Relaxed surfaces of La2IrZn3 (Cm)

Miller indices refer to the conventional cell with roughly a = 10.4 Å, b = 4.5 Å, c = 7.3 Å, beta = 129.1°. A slab's termination, or an adsorbate's site, needn't be the most stable one. Unless it was free, the lattice is the bulk crystal's, which may come from another functional.

A (20-1) slab (2 Ir, 4 La and 6 Zn atoms), relaxed in RPBE with the first 6 atoms held:
12
Lattice="4.485 0 0 -2.2425 5.785 0 0 0 24.0473" pbc="T T F"
La 2.243 2.54 6.771
Zn 0 4.731 7.116
Zn 0 0.19 7.525
Ir 0 2.559 8.835
Zn 2.243 3.901 9.499
La 2.243 0.581 9.747
La 0 3.114 11.807
Zn 2.243 5.406 12.282
Zn 2.243 0.866 12.925
Ir 2.243 3.19 14.034
Zn 0 4.626 14.64
La 0 1.496 15.099

A (20-1) slab (2 Ir, 4 La and 6 Zn atoms), relaxed in RPBE with the first 6 atoms held:
12
Lattice="4.485 0 0 -2.2425 5.785 0 0 0 24.0473" pbc="T T F"
La 0 1.388 6.503
Zn 0 4.541 6.916
Ir 2.243 3.097 7.552
Zn 2.243 0.768 8.684
Zn 2.243 5.331 9.356
La 0 3.073 9.747
La 2.243 0.528 11.819
Zn 2.243 3.852 12.037
Ir 0 2.441 12.903
Zn 0 0.084 14.081
Zn 0 4.654 14.448
La 2.243 2.462 14.837

A (20-1) slab with C added as an adsorbate (1 C, 4 Ir, 8 La and 12 Zn atoms), relaxed in RPBE with the first 12 atoms held:
25
Lattice="2.2425 5.785 0 -6.7275 5.785 0 0 0 24.0473" pbc="T T F"
La -2.243 2.54 6.771
La -4.485 8.325 6.771
Zn -4.485 4.731 7.116
Zn 0 4.731 7.116
Zn 0 0.19 7.525
Zn -2.243 5.975 7.525
Ir 0 2.559 8.835
Ir -2.243 8.344 8.835
Zn -2.243 3.901 9.499
Zn -4.485 9.686 9.499
La -4.485 6.366 9.747
La 0 6.366 9.747
La -0.001 3.074 11.808
La -2.249 8.945 11.854
Zn -2.215 5.427 12.242
Zn -4.536 11.28 12.294
Zn -4.504 6.59 12.912
Zn -0.021 6.802 12.928
Ir -2.364 3.32 14.084
Ir -4.526 8.914 14.069
Zn -0.07 4.747 14.613
C -4.55 10.77 14.593
Zn -4.572 4.69 14.781
La -2.265 7.227 15.11
La -0.085 1.557 15.25

A (20-1) slab with C added as an adsorbate (1 C, 4 Ir, 8 La and 12 Zn atoms), relaxed in RPBE with the first 12 atoms held:
25
Lattice="2.2425 5.785 0 -6.7275 5.785 0 0 0 24.0473" pbc="T T F"
La -2.243 2.54 6.771
La -4.485 8.325 6.771
Zn -4.485 4.731 7.116
Zn 0 4.731 7.116
Zn 0 0.19 7.525
Zn -2.243 5.975 7.525
Ir 0 2.559 8.835
Ir -2.243 8.344 8.835
Zn -2.243 3.901 9.499
Zn -4.485 9.686 9.499
La -4.485 6.366 9.747
La 0 6.366 9.747
La 0.015 3.047 11.692
La -2.284 8.912 11.924
Zn -2.161 5.401 12.237
Zn -4.573 11.195 12.348
Zn -4.488 6.5 12.927
Zn -0.009 6.909 12.98
Ir -4.546 8.841 13.951
Ir -2.258 3.523 14.199
Zn 0.195 4.769 14.361
Zn -4.895 4.57 14.865
La 0.017 1.676 15.106
La -2.291 6.924 15.215
C -2.932 4.578 15.554

A (20-1) slab with C added as an adsorbate (1 C, 4 Ir, 8 La and 12 Zn atoms), relaxed in RPBE with the first 12 atoms held:
25
Lattice="2.2425 5.785 0 -6.7275 5.785 0 0 0 24.0473" pbc="T T F"
La 0 1.388 6.503
La -2.243 7.173 6.503
Zn -4.485 4.541 6.916
Zn 0 4.541 6.916
Ir -2.243 3.097 7.552
Ir -4.485 8.882 7.552
Zn -4.485 6.553 8.684
Zn 0 6.553 8.684
Zn -2.243 5.331 9.356
Zn -4.485 11.116 9.356
La 0 3.073 9.747
La -2.243 8.858 9.747
La -4.44 6.244 11.923
La -0.047 6.378 11.889
Zn -4.536 9.552 12.096
Zn -2.197 3.806 12.199
Ir -2.26 8.362 12.739
Ir -0.007 2.354 12.993
Zn -4.487 11.519 14.159
Zn -0.116 4.647 14.502
Zn -2.305 5.978 14.494
Zn -4.468 4.594 14.711
C -2.25 8.159 14.712
La -4.677 8.169 15.113
La -2.132 2.268 15.188

A (20-1) slab with C added as an adsorbate (1 C, 4 Ir, 8 La and 12 Zn atoms), relaxed in RPBE with the first 12 atoms held:
25
Lattice="2.2425 5.785 0 -6.7275 5.785 0 0 0 24.0473" pbc="T T F"
La -2.243 2.54 6.771
La -4.485 8.325 6.771
Zn -4.485 4.731 7.116
Zn 0 4.731 7.116
Zn 0 0.19 7.525
Zn -2.243 5.975 7.525
Ir 0 2.559 8.835
Ir -2.243 8.344 8.835
Zn -2.243 3.901 9.499
Zn -4.485 9.686 9.499
La -4.485 6.366 9.747
La 0 6.366 9.747
La 0.006 3.057 11.871
La -2.257 8.88 11.878
Zn -2.215 5.41 12.094
Zn -4.515 11.171 12.179
Zn -4.473 6.44 12.924
Zn -0.01 6.529 12.967
Ir -4.484 8.697 14.102
Ir -2.223 3.671 14.177
Zn 0.199 4.404 14.705
Zn -4.657 4.347 14.761
C -0.004 7.667 14.783
La 0.065 1.156 15.204
La -2.27 6.779 15.219

A (20-1) slab (4 Ir, 8 La and 12 Zn atoms), relaxed in RPBE with the first 12 atoms held:
24
Lattice="2.2425 5.785 0 -6.7275 5.785 0 0 0 24.0473" pbc="T T F"
La -2.243 2.54 6.771
La -4.485 8.325 6.771
Zn -4.485 4.731 7.116
Zn 0 4.731 7.116
Zn 0 0.19 7.525
Zn -2.243 5.975 7.525
Ir 0 2.559 8.835
Ir -2.243 8.344 8.835
Zn -2.243 3.901 9.499
Zn -4.485 9.686 9.499
La -4.485 6.366 9.747
La 0 6.366 9.747
La 0.009 3.109 11.812
La -2.253 8.908 11.821
Zn -2.241 5.407 12.241
Zn -4.495 11.191 12.27
Zn -4.491 6.63 12.934
Zn 0.002 6.659 12.92
Ir -2.256 3.193 14.04
Ir -4.495 8.95 14.051
Zn 0.009 4.631 14.632
Zn -4.514 4.602 14.671
La -0.022 1.515 15.106
La -2.232 7.234 15.091
